Relaxed structures from a DFT study of Cu at the (21-31) twin boundary in hcp Ru

They can include metastable forms and reference structures, such as a clean host or a free molecule. Learned potentials proposed many of the starting structures, and made any amorphous part.

A slab (CuRu167, net moment 2.2 μB), relaxed in r2SCAN with the first 24 atoms held:
168
Lattice="8.6692 6.1701 0 -6.474 6.1701 0 0 0 36.56" pbc="T T F"
Ru -3.426 5.297 16.71
Ru 1.621 5.297 16.71
Ru 6.669 5.297 16.71
Ru -2.357 2.965 16.772
Ru 2.691 2.965 16.772
Ru 1.265 9.135 16.772
Ru 0.242 3.263 17.549
Ru -1.184 9.433 17.549
Ru 3.864 9.433 17.549
Ru -5.107 6.9 17.895
Ru -0.059 6.9 17.895
Ru 4.989 6.9 17.895
Ru -2.416 6.271 18.692
Ru 2.632 6.271 18.692
Ru 7.679 6.271 18.692
Ru -1.924 2.556 19.03
Ru 3.123 2.556 19.03
Ru 1.697 8.726 19.03
Ru -0.541 4.71 19.712
Ru 4.506 4.71 19.712
Ru 3.08 10.88 19.712
Ru 0.541 2.297 19.809
Ru -0.885 8.467 19.809
Ru 4.162 8.467 19.809
Ru -0.624 5.946 6.514
Ru -5.617 5.991 6.506
Ru 4.497 5.982 6.492
Cu 0.6 3.567 6.639
Ru -0.822 9.743 6.622
Ru 4.196 9.745 6.622
Ru -1.902 3.988 7.241
Ru 3.157 3.918 7.287
Ru 1.695 10.116 7.254
Ru -0.913 1.536 7.436
Ru -2.311 7.69 7.425
Ru 2.727 7.698 7.414
Ru 1.668 1.765 8.091
Ru 0.226 7.916 8.116
Ru 5.251 7.923 8.115
Ru -3.781 5.565 8.201
Ru 1.254 5.558 8.218
Ru 6.321 5.578 8.196
Ru 3.787 5.815 8.935
Ru -1.263 5.827 8.973
Ru 2.357 11.983 8.951
Ru -0.172 3.428 9.119
Ru -1.59 9.585 9.085
Ru 3.455 9.581 9.083
Ru -2.712 3.723 9.812
Ru 2.34 3.73 9.817
Ru 0.92 9.892 9.814
Ru -3.045 7.49 9.985
Ru 2.006 7.474 9.967
Ru 7.053 7.481 9.972
Ru 0.911 1.612 10.694
Ru -0.522 7.785 10.702
Ru 4.528 7.786 10.706
Ru -4.492 5.387 10.829
Ru 0.563 5.385 10.836
Ru 5.603 5.385 10.831
Ru -1.969 5.673 11.563
Ru 3.081 5.67 11.56
Ru 1.655 11.843 11.561
Ru -0.885 3.259 11.68
Ru 4.158 3.263 11.706
Ru 2.73 9.431 11.707
Ru -3.414 3.568 12.399
Ru 1.632 3.565 12.405
Ru 0.202 9.738 12.402
Ru -3.767 7.315 12.572
Ru 1.285 7.32 12.573
Ru 6.328 7.315 12.574
Ru 0.183 1.433 13.312
Ru -1.243 7.599 13.315
Ru 3.804 7.6 13.315
Ru -5.232 5.205 13.445
Ru -0.186 5.204 13.446
Ru 4.864 5.206 13.444
Ru -2.7 5.503 14.169
Ru 2.348 5.504 14.167
Ru 7.396 5.504 14.169
Ru -1.617 3.085 14.281
Ru 3.431 3.084 14.283
Ru 2.004 9.253 14.28
Ru 0.881 3.382 14.971
Ru -0.544 9.553 14.972
Ru 4.503 9.552 14.972
Ru -4.457 7.173 15.225
Ru 0.591 7.172 15.222
Ru 5.639 7.174 15.22
Ru -0.497 1.285 15.954
Ru -0.885 5.069 16.049
Ru 4.163 5.069 16.049
Ru -1.923 7.455 15.957
Ru 3.125 7.454 15.957
Ru 2.738 11.24 16.05
Ru -3.024 4.407 20.518
Ru 2.024 4.407 20.519
Ru 0.597 10.577 20.518
Ru -4.125 6.785 20.627
Ru 0.923 6.786 20.627
Ru 5.971 6.786 20.627
Ru -0.169 0.356 21.378
Ru -1.595 6.526 21.378
Ru 3.452 6.526 21.377
Ru -1.253 2.749 21.593
Ru 3.794 2.749 21.593
Ru 2.368 8.919 21.593
Ru 1.266 2.454 22.278
Ru -0.16 8.624 22.278
Ru 4.888 8.624 22.278
Ru -4.869 4.862 22.37
Ru 0.179 4.862 22.37
Ru 5.226 4.862 22.37
Ru -2.346 4.566 23.111
Ru 2.702 4.566 23.111
Ru 1.276 10.736 23.112
Ru -3.411 6.968 23.261
Ru 1.636 6.968 23.261
Ru 6.684 6.968 23.261
Ru 0.538 0.504 23.981
Ru -0.888 6.674 23.981
Ru 4.16 6.674 23.982
Ru -0.538 2.925 24.153
Ru -1.965 9.096 24.152
Ru 3.083 9.095 24.153
Ru 1.99 2.623 24.861
Ru 0.564 8.793 24.861
Ru 5.611 8.793 24.86
Ru -4.138 5.031 24.991
Ru 0.91 5.031 24.991
Ru 5.958 5.031 24.991
Ru -1.613 4.742 25.731
Ru 3.435 4.742 25.731
Ru 2.008 10.912 25.73
Ru -2.683 7.146 25.862
Ru 2.366 7.146 25.863
Ru 7.413 7.145 25.861
Ru -5.206 6.844 26.583
Ru -0.158 6.845 26.581
Ru 4.89 6.846 26.582
Ru 0.179 3.086 26.747
Ru -1.249 9.256 26.748
Ru 3.8 9.256 26.748
Ru -2.333 2.771 27.479
Ru 2.714 2.773 27.479
Ru 1.287 8.943 27.479
Ru -3.43 5.179 27.616
Ru 1.618 5.178 27.615
Ru 6.666 5.18 27.615
Ru -0.522 1.111 28.449
Ru -0.902 4.924 28.359
Ru 4.144 4.926 28.36
Ru -1.949 7.282 28.444
Ru 3.101 7.285 28.448
Ru 2.72 11.092 28.361
Ru -4.491 7.056 29.139
Ru 0.555 7.056 29.137
Ru 5.611 7.058 29.143
Ru 0.953 3.303 29.304
Ru -0.475 9.473 29.302
Ru 4.575 9.469 29.301
Ru -1.59 2.938 29.938
Ru 3.455 2.931 29.943
Ru 2.02 9.097 29.943
Ru -2.723 5.345 30.065
Ru 2.32 5.348 30.065
Ru 7.369 5.344 30.064

A slab (CuRu167, net moment 2.6 μB), relaxed in r2SCAN with the first 24 atoms held:
168
Lattice="8.6692 6.1701 0 -6.474 6.1701 0 0 0 36.56" pbc="T T F"
Ru -3.426 5.297 16.71
Ru 1.621 5.297 16.71
Ru 6.669 5.297 16.71
Ru -2.357 2.965 16.772
Ru 2.691 2.965 16.772
Ru 1.265 9.135 16.772
Ru 0.242 3.263 17.549
Ru -1.184 9.433 17.549
Ru 3.864 9.433 17.549
Ru -5.107 6.9 17.895
Ru -0.059 6.9 17.895
Ru 4.989 6.9 17.895
Ru -2.416 6.271 18.692
Ru 2.632 6.271 18.692
Ru 7.679 6.271 18.692
Ru -1.924 2.556 19.03
Ru 3.123 2.556 19.03
Ru 1.697 8.726 19.03
Ru -0.541 4.71 19.712
Ru 4.506 4.71 19.712
Ru 3.08 10.88 19.712
Ru 0.541 2.297 19.809
Ru -0.885 8.467 19.809
Ru 4.162 8.467 19.809
Ru -5.607 5.984 6.497
Ru -0.557 5.985 6.495
Ru 4.486 5.987 6.495
Ru 0.581 3.578 6.623
Ru -0.849 9.741 6.618
Ru 4.19 9.738 6.617
Ru -1.926 3.941 7.257
Ru 3.121 3.944 7.255
Ru 1.694 10.115 7.256
Ru -0.892 1.53 7.42
Ru -2.324 7.698 7.423
Ru 2.721 7.699 7.425
Ru 1.645 1.749 8.111
Ru 0.218 7.921 8.115
Ru 5.268 7.924 8.111
Ru -3.782 5.562 8.197
Ru 1.265 5.564 8.199
Ru 6.311 5.566 8.197
Ru -1.262 5.818 8.943
Ru 3.785 5.818 8.944
Ru 2.359 11.989 8.944
Ru -0.165 3.41 9.082
Ru -1.592 9.583 9.082
Ru 3.455 9.582 9.082
Ru -2.701 3.724 9.814
Ru 2.347 3.724 9.815
Ru 0.919 9.895 9.814
Ru -3.04 7.485 9.977
Ru 2.008 7.486 9.979
Ru 7.056 7.487 9.978
Ru 0.91 1.615 10.703
Ru -0.517 7.786 10.702
Ru 4.532 7.786 10.702
Ru -4.491 5.385 10.829
Ru 0.557 5.385 10.828
Ru 5.605 5.386 10.828
Ru -1.967 5.671 11.559
Ru 3.081 5.671 11.559
Ru 1.655 11.841 11.559
Ru -0.89 3.261 11.706
Ru 4.159 3.26 11.706
Ru 2.732 9.431 11.706
Ru -3.419 3.568 12.402
Ru 1.629 3.568 12.402
Ru 0.203 9.738 12.402
Ru -3.765 7.316 12.573
Ru 1.283 7.316 12.572
Ru 6.331 7.316 12.571
Ru 0.184 1.429 13.315
Ru -1.242 7.599 13.315
Ru 3.806 7.599 13.315
Ru -5.232 5.205 13.444
Ru -0.184 5.205 13.444
Ru 4.863 5.205 13.444
Ru -2.7 5.504 14.168
Ru 2.348 5.504 14.168
Ru 7.395 5.504 14.168
Ru -1.617 3.084 14.281
Ru 3.431 3.084 14.281
Ru 2.005 9.254 14.281
Ru 0.882 3.382 14.972
Ru -0.545 9.553 14.972
Ru 4.503 9.553 14.972
Ru -4.456 7.173 15.223
Ru 0.592 7.173 15.223
Ru 5.639 7.173 15.223
Ru -0.496 1.285 15.957
Ru -0.884 5.069 16.049
Ru 4.163 5.069 16.049
Ru -1.922 7.455 15.957
Ru 3.125 7.455 15.956
Ru 2.737 11.24 16.049
Ru -3.024 4.407 20.518
Ru 2.024 4.407 20.52
Ru 0.597 10.576 20.518
Ru -4.124 6.787 20.628
Ru 0.923 6.786 20.631
Ru 5.971 6.785 20.627
Ru -0.17 0.356 21.377
Ru -1.595 6.526 21.378
Ru 3.453 6.526 21.377
Ru -1.253 2.75 21.594
Ru 3.794 2.749 21.593
Ru 2.368 8.918 21.594
Ru 1.265 2.455 22.278
Ru -0.159 8.624 22.279
Ru 4.887 8.623 22.276
Ru -4.869 4.861 22.372
Ru 0.177 4.86 22.37
Ru 5.226 4.862 22.369
Ru -2.345 4.566 23.112
Ru 2.699 4.567 23.114
Ru 1.276 10.737 23.109
Ru -3.411 6.969 23.259
Ru 1.636 6.968 23.261
Ru 6.685 6.969 23.261
Ru 0.539 0.504 23.98
Ru -0.885 6.671 23.983
Ru 4.159 6.674 23.979
Ru -0.54 2.928 24.15
Ru 3.084 9.097 24.149
Ru -1.964 9.094 24.151
Ru 1.989 2.624 24.859
Ru 0.565 8.792 24.859
Ru 5.609 8.795 24.863
Ru -4.139 5.031 24.99
Ru 0.918 5.035 25.02
Ru 5.96 5.032 24.99
Ru -1.617 4.744 25.731
Ru 3.44 4.74 25.732
Ru 2.013 10.908 25.731
Ru -2.683 7.147 25.862
Ru 2.371 7.14 25.874
Ru 7.411 7.143 25.861
Ru -5.202 6.846 26.579
Ru 4.894 6.844 26.575
Ru -0.167 6.855 26.596
Ru 0.175 3.086 26.749
Ru -1.25 9.255 26.746
Ru 3.794 9.245 26.755
Ru -2.338 2.776 27.478
Ru 2.709 2.78 27.463
Ru 1.283 8.943 27.481
Ru -3.429 5.177 27.614
Ru 1.605 5.175 27.585
Ru 6.665 5.183 27.607
Ru 4.169 4.903 28.347
Ru -0.898 4.924 28.355
Ru 3.105 7.272 28.45
Ru 2.712 11.099 28.355
Ru -0.512 1.128 28.453
Ru -1.964 7.29 28.451
Ru -4.482 7.039 29.137
Ru 0.543 7.074 29.135
Ru 5.6 7.056 29.129
Ru 0.924 3.247 29.292
Ru -0.479 9.484 29.303
Ru 4.574 9.469 29.301
Ru 3.446 2.929 29.925
Ru 2.03 9.119 29.928
Ru -1.618 2.92 29.954
Cu 2.289 5.349 30.044
Ru -2.719 5.348 30.064
Ru 7.365 5.355 30.066
